Relaxed structures: Fm-3m Al(100) on I4/mcm Ta2B(001)

4 cells of Al(100) on 1 of Ta2B(001), with [01-1] along [010]; the film is strained by +2.5% and +2.5% in the plane and −2.4% along its normal. The learned potential PET-MAD placed the film on the substrate, for up to three pairs of terminations. DFT then relaxed up to 6 Å on each side of the interface, with the rest of the substrate held and the rest of the film rigid, and the same atoms of each slab alone.

The interface (Al24B10Ta20), relaxed in r2SCAN+rVV10:
54
Lattice="5.7682 0 0 0 5.7682 0 0 0 35.84" pbc="T T F"
B 0.002 0.001 6.738
B 2.888 2.881 6.735
Ta 1.908 0.979 7.373
Ta 4.792 1.908 7.372
Ta 0.984 3.866 7.369
Ta 3.866 4.789 7.369
B 2.887 2.885 8.566
B 0.002 5.767 8.567
Ta 3.855 0.969 9.812
Ta 0.97 1.915 9.812
Ta 4.799 3.854 9.812
Ta 1.915 4.799 9.811
B 2.885 2.883 11.062
B 0.002 5.767 11.063
Ta 1.932 0.954 12.229
Ta 4.815 1.931 12.229
Ta 0.955 3.837 12.229
Ta 3.838 4.814 12.229
B 0.001 0 13.453
B 2.885 2.884 13.466
Ta 3.847 0.96 14.647
Ta 0.961 1.922 14.647
Ta 4.809 3.846 14.648
Ta 1.923 4.808 14.647
B 0.001 0 15.831
B 2.885 2.884 15.82
Ta 1.789 1.096 17.09
Ta 4.672 1.791 17.091
Ta 1.098 3.978 17.09
Ta 3.98 4.673 17.09
Al 0 0.002 19.202
Al 2.883 2.885 19.203
Al 2.884 0.002 19.302
Al 5.767 2.886 19.302
Al 1.453 1.432 21.265
Al 4.337 1.457 21.265
Al 1.428 4.316 21.265
Al 4.312 4.342 21.264
Al 2.882 0.004 23.287
Al 5.766 0.004 23.292
Al 2.882 2.888 23.291
Al 5.766 2.888 23.287
Al 1.439 1.446 25.295
Al 4.323 1.446 25.295
Al 1.439 4.33 25.295
Al 4.323 4.33 25.295
Al 2.881 0.003 27.266
Al 5.765 0.003 27.266
Al 2.881 2.887 27.266
Al 5.765 2.887 27.266
Al 1.437 1.443 29.255
Al 4.321 1.443 29.255
Al 1.437 4.327 29.255
Al 4.321 4.327 29.255

The strained slab of Fm-3m Al(100) alone (Al24), relaxed in r2SCAN+rVV10:
24
Lattice="5.7682 0 0 0 5.7682 0 0 0 23.04" pbc="T T F"
Al 2.876 0.013 6.44
Al 5.76 0.013 6.44
Al 2.876 2.897 6.44
Al 5.76 2.897 6.44
Al 1.434 1.455 8.429
Al 4.318 1.455 8.429
Al 1.434 4.339 8.429
Al 4.318 4.339 8.429
Al 2.877 0.013 10.495
Al 5.761 0.013 10.495
Al 2.877 2.897 10.495
Al 5.761 2.897 10.495
Al 1.435 1.455 12.509
Al 4.319 1.455 12.509
Al 1.435 4.339 12.509
Al 4.319 4.339 12.509
Al 2.876 0.013 14.48
Al 5.76 0.013 14.48
Al 2.876 2.897 14.48
Al 5.76 2.897 14.48
Al 1.433 1.452 16.47
Al 4.317 1.452 16.47
Al 1.433 4.337 16.47
Al 4.317 4.337 16.47

The interface (Al24B10Ta20), relaxed in r2SCAN+rVV10:
54
Lattice="5.7682 0 0 0 5.7682 0 0 0 35.84" pbc="T T F"
B 2.886 2.882 6.633
Ta 1.904 0.962 7.269
Ta 4.807 1.903 7.267
Ta 0.965 3.869 7.269
Ta 3.872 4.804 7.265
B 2.889 2.885 8.415
B 0.002 5.767 8.523
Ta 3.853 0.982 9.682
Ta 0.986 1.918 9.684
Ta 4.785 3.852 9.684
Ta 1.918 4.785 9.684
B 0.002 5.767 10.87
B 2.885 2.883 10.98
Ta 1.922 0.962 12.125
Ta 4.806 1.922 12.125
Ta 0.962 3.846 12.125
Ta 3.846 4.806 12.125
B 2.885 2.886 13.216
B 5.766 5.767 13.513
Ta 3.81 0.998 14.547
Ta 0.993 1.957 14.538
Ta 1.951 4.772 14.547
Ta 4.761 3.823 14.56
B 5.763 5.764 15.573
B 2.891 2.897 15.931
Ta 1.865 0.945 16.954
Ta 4.84 1.868 16.971
Ta 0.938 3.903 16.991
Ta 3.922 4.83 17.063
B 2.888 2.862 17.747
Al 0.118 0.324 19.064
Al 3.242 1.149 19.224
Al 5.19 3.393 19.255
Al 2.302 4.262 19.351
Al 4.094 5.303 21.246
Al 1.139 2.437 21.262
Al 3.996 2.463 21.439
Al 1.142 5.384 21.447
Al 2.562 1.015 23.356
Al 5.444 1.054 23.36
Al 2.604 3.892 23.351
Al 5.499 3.92 23.359
Al 1.143 2.474 25.364
Al 4.027 2.474 25.364
Al 1.143 5.358 25.364
Al 4.027 5.358 25.364
Al 2.584 1.031 27.336
Al 5.468 1.031 27.336
Al 2.584 3.915 27.336
Al 5.468 3.915 27.336
Al 1.141 2.471 29.325
Al 4.025 2.471 29.325
Al 1.141 5.355 29.325
Al 4.025 5.355 29.325

The interface (Al24B10Ta20), relaxed in r2SCAN+rVV10:
54
Lattice="5.7682 0 0 0 5.7682 0 0 0 35.84" pbc="T T F"
Ta 3.847 0.958 6.973
Ta 0.962 1.921 6.972
Ta 4.809 3.846 6.975
Ta 1.923 4.812 6.972
B 2.885 2.882 8.11
B 0.003 5.767 8.113
Ta 1.903 0.982 9.347
Ta 4.787 1.903 9.348
Ta 0.983 3.865 9.347
Ta 3.867 4.787 9.348
B 2.885 2.883 10.582
B 0.001 5.767 10.581
Ta 3.846 0.962 11.785
Ta 0.962 1.922 11.785
Ta 4.806 3.846 11.785
Ta 1.922 4.806 11.785
B 0.002 0 12.987
B 2.886 2.884 12.986
Ta 1.915 0.972 14.219
Ta 4.799 1.912 14.219
Ta 0.975 3.856 14.219
Ta 3.859 4.796 14.219
B 0.005 0 15.494
B 2.889 2.884 15.495
Ta 3.849 0.959 16.66
Ta 0.965 1.926 16.66
Ta 4.817 3.841 16.657
Ta 1.933 4.812 16.657
B 0.007 0 17.509
B 2.891 2.885 17.508
Al 1.95 0.956 18.906
Al 4.834 1.93 18.907
Al 0.951 3.841 18.899
Al 3.837 4.814 18.899
Al 2.921 2.89 20.925
Al 0.037 5.764 20.925
Al 2.926 0.009 21.17
Al 0.041 2.878 21.17
Al 4.355 1.426 23.045
Al 1.471 1.463 23.045
Al 1.507 4.347 23.041
Al 4.391 4.31 23.041
Al 0.046 0.003 25.035
Al 2.931 0.003 25.035
Al 0.046 2.887 25.035
Al 2.931 2.887 25.035
Al 1.488 1.444 27.006
Al 4.372 1.444 27.006
Al 1.488 4.328 27.006
Al 4.372 4.328 27.006
Al 0.044 0 28.996
Al 2.929 0 28.996
Al 0.044 2.884 28.996
Al 2.929 2.884 28.996
